Relaxed structures: Y3PdIn2Al3

One point defect at a time was put into Y3PdIn2Al3: Pd-on-Y antisite; H interstitial; B interstitial. The perfect cell has 27 atoms. Its lattice was held, and the atoms relaxed.

Y3PdIn2Al3 (P31m), relaxed in r2SCAN:
{"group": "P31m", "cell": {"a": 7.169, "c": 4.431}, "sites": [["Al", "3c", 0, 0.2254, 0.5002], ["In", "2b", "1/3", "2/3", 0.4998], ["Pd", "1a", 0, 0, 0.0001], ["Y", "3c", 0, 0.595, 0.9999]]}

Y3PdIn2Al3 (P31m), relaxed in PBEsol:
{"group": "P31m", "cell": {"a": 7.117, "c": 4.38}, "sites": [["Al", "3c", 0, 0.7733, 0.4998], ["In", "2b", "1/3", "2/3", 0.5002], ["Pd", "1a", 0, 0, 0.9999], ["Y", "3c", 0, 0.4057, 0.0001]]}

Y3PdIn2Al3 (P31m), relaxed in r2SCAN+rVV10:
{"group": "P31m", "cell": {"a": 7.144, "c": 4.419}, "sites": [["Al", "3c", 0, 0.2258, 0.5002], ["In", "2b", "1/3", "2/3", 0.4998], ["Pd", "1a", 0, 0, 0.0001], ["Y", "3c", 0, 0.5945, 0.9999]]}

A neutral Pd-on-Y antisite in Y3PdIn2Al3 (P31m), 27-atom cell, relaxed in r2SCAN:
27
Lattice="-3.5843 -6.2081 4.431 7.1685 0 4.431 -3.5843 6.2081 4.431" pbc="T T T"
Al 0.801 -1.406 2.255
Al -1.61 0 2.279
Al 0.801 1.406 2.255
Y -1.457 -2.554 4.482
Pd 0.031 0 4.454
Y 2.938 0 4.49
Y -1.457 2.554 4.482
Pd 7.047 0 4.569
In -0.001 -4.298 6.532
In -0.001 4.298 6.532
In 3.604 -2.094 6.672
In -3.554 -2.036 6.698
Al 0.826 -1.424 6.66
Al -1.556 0 6.678
Al 0.826 1.424 6.66
In -3.554 2.036 6.698
In 3.604 2.094 6.672
Pd -4.674 0 8.17
Y -1.405 -2.52 8.839
Y -1.405 2.52 8.839
Y 2.1 -3.665 8.871
Pd 0.074 0 8.897
Y 2.95 0 8.901
Y 2.1 3.665 8.871
Al -1.546 0 11.119
Al 0.843 -1.373 11.157
Al 0.843 1.373 11.157

A neutral Pd-on-Y antisite in Y3PdIn2Al3 (P31m), 27-atom cell, relaxed in PBEsol:
27
Lattice="-3.5585 -6.1635 4.38 7.117 0 4.38 -3.5585 6.1635 4.38" pbc="T T T"
Al 0.786 -1.409 2.219
Al -1.618 0 2.247
Al 0.786 1.409 2.219
Y -1.463 -2.526 4.436
Pd 0.03 0 4.391
Y 2.92 0 4.433
Y -1.463 2.526 4.436
Pd 7.004 0 4.499
In -0.008 -4.309 6.406
In -0.008 4.309 6.406
In 3.577 -2.081 6.586
In -3.545 -2.007 6.633
Al 0.818 -1.43 6.567
Al -1.557 0 6.611
Al 0.818 1.43 6.567
In -3.545 2.007 6.633
In 3.577 2.081 6.586
Pd -4.557 0 8.248
Y -1.386 -2.515 8.715
Y -1.386 2.515 8.715
Y 2.075 -3.634 8.757
Pd 0.082 0 8.801
Y 2.924 0 8.787
Y 2.075 3.634 8.757
Al -1.525 0 10.978
Al 0.853 -1.365 11.067
Al 0.853 1.365 11.067

A neutral Pd-on-Y antisite in Y3PdIn2Al3 (P31m), 27-atom cell, relaxed in r2SCAN+rVV10:
27
Lattice="-3.5718 -6.1865 4.4187 7.1435 0 4.4187 -3.5718 6.1865 4.4187" pbc="T T T"
Al 0.796 -1.404 2.245
Al 0.796 1.404 2.245
Al -1.609 0 2.27
Pd 0.029 0 4.44
Y -1.457 -2.547 4.47
Y 2.93 0 4.476
Y -1.457 2.547 4.47
Pd 7.027 0 4.551
In -0.003 -4.292 6.503
In -0.003 4.292 6.503
Al 0.822 -1.424 6.638
Al 0.822 1.424 6.638
In 3.591 -2.087 6.65
In -3.545 -2.025 6.681
Al -1.556 0 6.664
In -3.545 2.025 6.681
In 3.591 2.087 6.65
Pd -4.63 0 8.192
Y 2.089 -3.648 8.843
Y -1.402 -2.517 8.809
Y -1.402 2.517 8.809
Y 2.089 3.648 8.843
Pd 0.077 0 8.875
Y 2.943 0 8.873
Al 0.846 -1.367 11.137
Al -1.539 0 11.083
Al 0.846 1.367 11.137

A neutral H interstitial in Y3PdIn2Al3 (P31m), 27-atom cell, relaxed in r2SCAN:
{"group": "R3", "cell": {"a": 12.416, "c": 13.293}, "sites": [["Al", "9b", 0.1503, 0.4085, 0.8398], ["Al", "9b", 0.1505, 0.4082, 0.5054], ["Al", "9b", 0.1508, 0.4087, 0.1726], ["H", "3a", 0, 0, 0.0058], ["In", "3a", 0, 0, 0.1803], ["In", "3a", 0, 0, 0.5061], ["In", "3a", 0, 0, 0.8314], ["In", "9b", 0.0012, 0.6673, 0.8393], ["Pd", "9b", 0, 0.3328, 0.0059], ["Y", "9b", 0.0626, 0.8651, 0.0058], ["Y", "9b", 0.0637, 0.8636, 0.6719], ["Y", "9b", 0.0637, 0.8639, 0.3403]]}

A neutral H interstitial in Y3PdIn2Al3 (P31m), 27-atom cell, relaxed in PBEsol:
{"group": "R3", "cell": {"a": 12.327, "c": 13.14}, "sites": [["Al", "9b", 0.1511, 0.4088, 0.1731], ["Al", "9b", 0.1514, 0.4085, 0.8388], ["Al", "9b", 0.1517, 0.4091, 0.506], ["H", "3a", 0, 0, 0.3392], ["In", "3a", 0, 0, 0.1652], ["In", "3a", 0, 0, 0.5132], ["In", "3a", 0, 0, 0.8394], ["In", "9b", 0.0011, 0.6672, 0.1726], ["Pd", "9b", 0.0005, 0.3338, 0.0059], ["Y", "9b", 0.0624, 0.8648, 0.3392], ["Y", "9b", 0.0633, 0.8635, 0.0053], ["Y", "9b", 0.0634, 0.8638, 0.6735]]}

A neutral H interstitial in Y3PdIn2Al3 (P31m), 27-atom cell, relaxed in r2SCAN+rVV10:
{"group": "R3", "cell": {"a": 12.373, "c": 13.256}, "sites": [["Al", "9b", 0.1505, 0.4086, 0.1731], ["Al", "9b", 0.1507, 0.4083, 0.8387], ["Al", "9b", 0.1511, 0.4089, 0.506], ["H", "3a", 0, 0, 0.3391], ["In", "3a", 0, 0, 0.165], ["In", "3a", 0, 0, 0.5134], ["In", "3a", 0, 0, 0.8394], ["In", "9b", 0.0011, 0.6672, 0.1726], ["Pd", "9b", 0.0005, 0.3338, 0.0059], ["Y", "9b", 0.0623, 0.8648, 0.3392], ["Y", "9b", 0.0632, 0.8634, 0.0053], ["Y", "9b", 0.0633, 0.8637, 0.6736]]}

A neutral B interstitial in Y3PdIn2Al3 (P31m), 27-atom cell, relaxed in r2SCAN:
28
Lattice="-3.5843 -6.2081 4.431 7.1685 0 4.431 -3.5843 6.2081 4.431" pbc="T T T"
Al 0.814 -1.369 2.229
Al -1.592 0.037 2.191
Al 0.814 1.442 2.229
Y 2.936 0.037 4.449
Y -1.44 -2.455 4.461
Pd 0.027 0.037 4.452
Y -1.44 2.528 4.461
In 3.648 -2.048 6.629
In 3.648 2.121 6.629
In -0.018 -4.086 6.664
In -3.576 -2.061 6.668
Al 0.877 -1.365 6.654
Al -1.619 0.037 6.72
Al 0.877 1.438 6.654
In -3.576 2.135 6.668
In -0.018 4.159 6.664
Pd 3.548 -6.172 8.839
Y 2.154 -3.634 8.816
Y 3.082 0.037 8.848
Y 2.154 3.707 8.816
Y -1.478 -2.474 8.899
Y -4.324 0.037 8.874
B -1.899 0.037 8.893
Pd 0.236 0.037 8.863
Y -1.478 2.547 8.899
Al 0.865 -1.364 11.063
Al -1.639 0.037 11.065
Al 0.865 1.437 11.063

A neutral B interstitial in Y3PdIn2Al3 (P31m), 27-atom cell, relaxed in PBEsol:
28
Lattice="-3.5585 -6.1635 4.38 7.117 0 4.38 -3.5585 6.1635 4.38" pbc="T T T"
Al 0.811 -1.369 2.204
Al -1.589 0.036 2.168
Al 0.811 1.442 2.204
Y -1.432 -2.442 4.407
Pd 0.025 0.036 4.401
Y 2.918 0.036 4.398
Y -1.432 2.515 4.407
In -0.013 -4.061 6.583
In -3.546 -2.037 6.596
In 3.622 -2.034 6.552
Al 0.876 -1.366 6.574
Al -1.613 0.036 6.615
Al 0.876 1.439 6.574
In -3.546 2.11 6.596
In 3.622 2.107 6.552
In -0.013 4.134 6.583
Pd 3.519 -6.127 8.739
Y 2.138 -3.6 8.72
Y 3.061 0.036 8.743
Y 2.138 3.673 8.72
Y -1.462 -2.458 8.793
Y -4.301 0.036 8.774
B -1.89 0.036 8.789
Pd 0.23 0.036 8.758
Y -1.462 2.531 8.793
Al 0.86 -1.362 10.939
Al 0.86 1.435 10.939
Al -1.64 0.036 10.961

A neutral B interstitial in Y3PdIn2Al3 (P31m), 27-atom cell, relaxed in r2SCAN+rVV10:
28
Lattice="-3.5718 -6.1865 4.4187 7.1435 0 4.4187 -3.5718 6.1865 4.4187" pbc="T T T"
Al 0.813 -1.367 2.224
Al -1.588 0.036 2.186
Al 0.813 1.44 2.224
Y -1.437 -2.45 4.449
Pd 0.027 0.036 4.44
Y 2.931 0.036 4.436
Y -1.437 2.523 4.449
In -0.015 -4.074 6.643
In 3.636 -2.041 6.611
Al 0.875 -1.364 6.634
Al 0.875 1.437 6.634
In 3.636 2.114 6.611
In -0.015 4.147 6.643
In -3.563 -2.051 6.652
Al -1.612 0.036 6.695
In -3.563 2.124 6.652
Pd 3.531 -6.15 8.816
Y 2.145 -3.617 8.793
Y -4.315 0.036 8.849
Pd 0.236 0.036 8.838
Y 3.074 0.036 8.822
Y 2.145 3.689 8.793
Y -1.472 -2.47 8.872
B -1.897 0.036 8.867
Y -1.472 2.543 8.872
Al 0.862 -1.362 11.032
Al -1.634 0.036 11.038
Al 0.862 1.435 11.032
